Relaxed structures from a DFT study of Al on Ge's site in GeO2 (P42/mnm)

They can include metastable forms and reference structures, such as a clean host or a free molecule. Learned potentials proposed many of the starting structures, and made any amorphous part.

A periodic cell (AlGe47O96, net moment 1 μB), relaxed in HSEsol:
144
Lattice="0 8.7437 8.5478 8.7437 0 -8.5478 0 8.7437 -8.5478" pbc="T T T"
O 7.412 7.403 -14.246
O 7.896 9.589 -12.819
Ge 6.556 10.929 -12.814
Ge 8.731 4.36 -11.399
O 7.411 7.397 -11.402
Ge 4.371 8.744 -11.397
O 5.708 10.081 -11.398
O 7.405 11.778 -11.397
Ge 8.74 13.112 -11.399
O 7.889 5.213 -9.977
Ge 6.556 6.559 -9.974
O 5.212 7.879 -9.985
O 3.507 9.585 -9.985
O 7.898 9.588 -9.974
Ge 6.558 10.93 -9.957
O 5.215 12.27 -9.974
O 7.899 13.973 -9.977
O 3.04 7.412 -8.56
Ge 4.388 8.76 -8.558
O 5.691 10.063 -8.581
O 7.401 11.774 -8.556
Ge 8.709 13.081 -8.555
O 7.406 3.034 -8.542
Ge 4.371 4.374 -8.547
Ge 8.742 4.37 -8.546
O 5.71 5.706 -8.55
O 7.404 7.408 -8.547
Ge 8.735 8.758 -8.538
O 3.035 11.776 -8.547
Ge 4.385 13.108 -8.537
O 5.716 14.453 -8.545
O 7.409 16.149 -8.544
Al 6.508 10.881 -7.175
O 7.894 0.847 -7.122
Ge 6.555 2.184 -7.116
O 5.219 3.523 -7.122
O 3.526 5.225 -7.123
O 7.892 5.221 -7.123
Ge 2.207 6.579 -7.14
Ge 6.553 6.562 -7.124
O 0.853 7.898 -7.123
O 5.218 7.893 -7.125
O 3.52 9.59 -7.125
O 7.9 9.606 -7.108
Ge 2.189 10.925 -7.124
O 5.234 12.272 -7.108
O 7.892 13.955 -7.109
Ge 6.553 15.305 -7.121
O 5.707 1.336 -5.695
O 3.031 3.041 -5.698
O 7.404 3.033 -5.695
Ge 4.375 4.375 -5.696
Ge 8.742 4.371 -5.699
O 1.364 5.736 -5.7
O 5.709 5.709 -5.698
O 3.044 7.416 -5.699
O 7.402 7.406 -5.697
Ge 0.003 8.748 -5.696
Ge 8.738 8.74 -5.715
Ge 4.387 8.759 -5.698
O 1.337 10.081 -5.698
O 5.706 10.078 -5.69
O 3.034 11.774 -5.697
O 7.418 11.79 -5.706
Ge 4.368 13.11 -5.715
O 5.705 14.459 -5.698
O 5.216 3.525 -4.271
O 3.524 5.227 -4.272
O 7.893 5.221 -4.275
Ge 2.204 6.576 -4.267
Ge 6.555 6.557 -4.273
O 0.854 7.896 -4.272
O 5.216 7.89 -4.265
O 3.518 9.588 -4.265
O 7.892 9.617 -4.289
Ge 2.185 10.928 -4.273
O 0.849 12.266 -4.275
O 5.245 12.265 -4.289
O 3.529 13.955 -4.279
O 7.889 13.952 -4.29
Ge 6.55 15.308 -4.277
O 5.219 16.639 -4.275
Ge 6.492 10.864 -4.247
O 3.025 3.039 -2.854
O 1.332 5.704 -2.858
O 7.403 7.418 -2.852
O 3.046 11.776 -2.852
O 7.389 11.762 -2.858
Ge 4.375 13.118 -2.851
O 5.715 14.445 -2.856
O 1.335 14.451 -2.854
O 3.03 16.146 -2.854
Ge 4.37 4.374 -2.843
O 5.71 5.712 -2.847
O 3.031 7.403 -2.838
Ge 0.002 8.742 -2.844
Ge 4.357 8.729 -2.841
O 1.339 10.083 -2.847
O 5.69 10.062 -2.82
Ge 2.187 2.185 -1.426
O 0.841 3.517 -1.429
O 3.521 5.22 -1.418
Ge 2.175 6.547 -1.419
Ge 6.56 6.559 -1.424
O 0.848 7.893 -1.418
O 5.217 7.889 -1.418
O 3.517 9.589 -1.418
O 7.893 9.593 -1.425
Ge 2.186 10.933 -1.424
Ge 6.559 10.932 -1.412
O 0.857 12.271 -1.429
O 5.221 12.265 -1.425
O 3.524 13.963 -1.427
Ge 2.178 15.294 -1.424
O 0.847 16.64 -1.427
Ge 0.001 0 0
O 1.334 1.339 -0.002
O 1.331 5.703 0.001
O 3.031 7.403 0.001
Ge 4.368 8.74 0.002
O 1.337 10.088 0.003
O 5.708 10.08 0.005
O 3.033 11.782 0.004
O 1.332 14.448 0.007
O 0.848 3.521 1.425
O 3.515 5.224 1.421
Ge 2.184 6.556 1.425
O 0.852 7.888 1.421
O 5.22 7.896 1.426
O 3.523 9.592 1.426
Ge 2.189 10.925 1.426
O 0.839 12.264 1.439
Ge 4.37 8.743 2.85
O 1.343 10.077 2.85
Ge 0.077 13.193 2.846
O 1.336 5.709 2.852
O 3.034 7.406 2.852
Ge 2.184 6.557 4.274
O 0.839 7.902 4.269
O 3.523 9.592 4.273
Ge 2.192 10.923 4.271
O 0.836 12.262 4.258
Ge 0.002 8.747 5.696
O 1.329 10.087 5.692

A periodic cell (AlGe47O96, charge -1), relaxed in HSEsol:
144
Lattice="0 8.7437 8.5478 8.7437 0 -8.5478 0 8.7437 -8.5478" pbc="T T T"
O 7.406 7.412 -14.245
O 7.9 5.231 -12.815
Ge 6.56 6.558 -12.821
O 5.222 7.897 -12.82
O 7.895 9.592 -12.817
Ge 6.558 10.93 -12.809
Ge 8.741 4.37 -11.398
O 7.406 7.407 -11.395
Ge 4.374 8.746 -11.395
O 5.71 10.082 -11.39
O 7.405 11.777 -11.39
Ge 8.741 13.113 -11.395
O 7.893 5.219 -9.972
Ge 6.555 6.558 -9.972
O 5.215 7.885 -9.977
O 3.512 9.587 -9.977
O 7.899 9.588 -9.971
O 5.216 12.271 -9.971
O 7.9 13.975 -9.977
Ge 6.558 10.93 -9.937
O 7.405 3.034 -8.55
O 5.704 10.076 -8.554
O 7.411 11.784 -8.554
Ge 4.372 4.372 -8.549
O 5.709 5.704 -8.548
O 3.038 7.41 -8.547
O 7.405 7.398 -8.549
Ge 4.398 8.77 -8.549
Ge 8.734 8.753 -8.532
Ge 4.381 13.107 -8.532
Ge 8.717 13.089 -8.549
O 7.893 0.851 -7.122
Ge 6.557 2.186 -7.122
O 5.222 3.521 -7.122
O 3.526 5.218 -7.122
O 7.892 5.218 -7.122
Ge 2.186 6.558 -7.122
Ge 6.553 6.562 -7.122
O 0.846 7.898 -7.122
O 5.217 7.887 -7.122
O 3.515 9.589 -7.122
O 7.906 9.581 -7.122
Ge 2.19 10.925 -7.122
Al 6.557 10.93 -7.122
O 5.209 12.279 -7.122
O 7.898 13.972 -7.122
Ge 6.562 15.297 -7.122
O 5.71 1.338 -5.695
O 3.04 3.035 -5.697
O 7.405 3.034 -5.695
Ge 4.372 4.372 -5.696
O 1.334 5.706 -5.698
O 5.709 5.704 -5.697
O 3.038 7.41 -5.698
O 7.405 7.398 -5.696
Ge -0.001 8.744 -5.696
Ge 4.398 8.77 -5.696
Ge 8.734 8.753 -5.713
O 1.332 10.081 -5.697
O 5.703 10.076 -5.691
O 3.026 11.778 -5.696
O 7.411 11.784 -5.691
Ge 4.381 13.107 -5.713
Ge 8.717 13.089 -5.696
O 5.71 14.462 -5.696
O 3.525 0.851 -4.273
Ge 2.186 2.189 -4.273
O 0.859 3.529 -4.268
O 5.22 3.524 -4.27
O 3.524 5.219 -4.27
O 7.893 5.219 -4.273
Ge 2.186 6.558 -4.28
Ge 6.555 6.558 -4.273
O 0.847 7.897 -4.27
O 5.215 7.885 -4.268
O 3.512 9.587 -4.268
O 7.899 9.588 -4.274
Ge 2.186 10.927 -4.273
Ge 6.557 10.93 -4.308
O 0.847 12.265 -4.273
O 5.216 12.271 -4.274
O 3.523 13.965 -4.28
Ge 4.374 8.746 -2.85
O 5.71 10.082 -2.855
O 7.405 11.777 -2.855
Ge 4.371 13.116 -2.857
O 3.035 3.034 -2.847
Ge 4.371 4.373 -2.84
O 1.338 5.71 -2.848
O 5.709 5.709 -2.847
O 3.034 7.406 -2.848
O 7.406 7.407 -2.85
Ge 0 8.743 -2.84
O 1.337 10.082 -2.847
O 3.035 11.778 -2.85
O 1.338 14.454 -2.849
O 5.709 14.453 -2.85
O 3.034 16.15 -2.849
Ge 2.186 2.184 -1.424
O 0.847 3.521 -1.424
O 3.523 5.221 -1.417
Ge 2.186 6.558 -1.424
Ge 6.56 6.558 -1.424
O 0.848 7.895 -1.417
O 5.222 7.897 -1.424
O 3.525 9.595 -1.424
O 7.895 9.592 -1.428
Ge 2.186 10.932 -1.424
Ge 6.557 10.93 -1.436
O 0.859 12.272 -1.429
O 5.22 12.267 -1.428
O 3.524 13.963 -1.427
Ge 2.186 15.302 -1.417
O 0.847 16.64 -1.427
Ge -0.001 0.001 -0.001
O 1.332 1.338 0
O 3.026 3.034 -0.001
Ge 0 4.372 0
O 1.335 5.707 -0.002
O 5.71 5.718 -0.001
O 3.037 7.409 -0.002
O 7.406 7.412 0
Ge 4.372 8.744 0
O 1.346 10.082 -0.001
O 5.71 10.082 -0.002
O 3.04 11.778 0
O 1.334 14.45 0.001
O 0.846 3.52 1.425
O 3.51 5.233 1.425
Ge 2.186 6.558 1.425
O 0.861 7.883 1.425
O 5.223 7.898 1.425
O 3.525 9.596 1.425
Ge 2.181 10.935 1.425
O 0.856 12.271 1.425
Ge 0 4.372 2.85
O 1.335 5.707 2.853
O 3.037 7.409 2.853
Ge 4.372 8.744 2.85
O 1.346 10.082 2.851
Ge 2.186 6.558 4.275
O 0.848 7.895 4.267
Ge 0 8.743 5.691
O 1.337 10.082 5.698
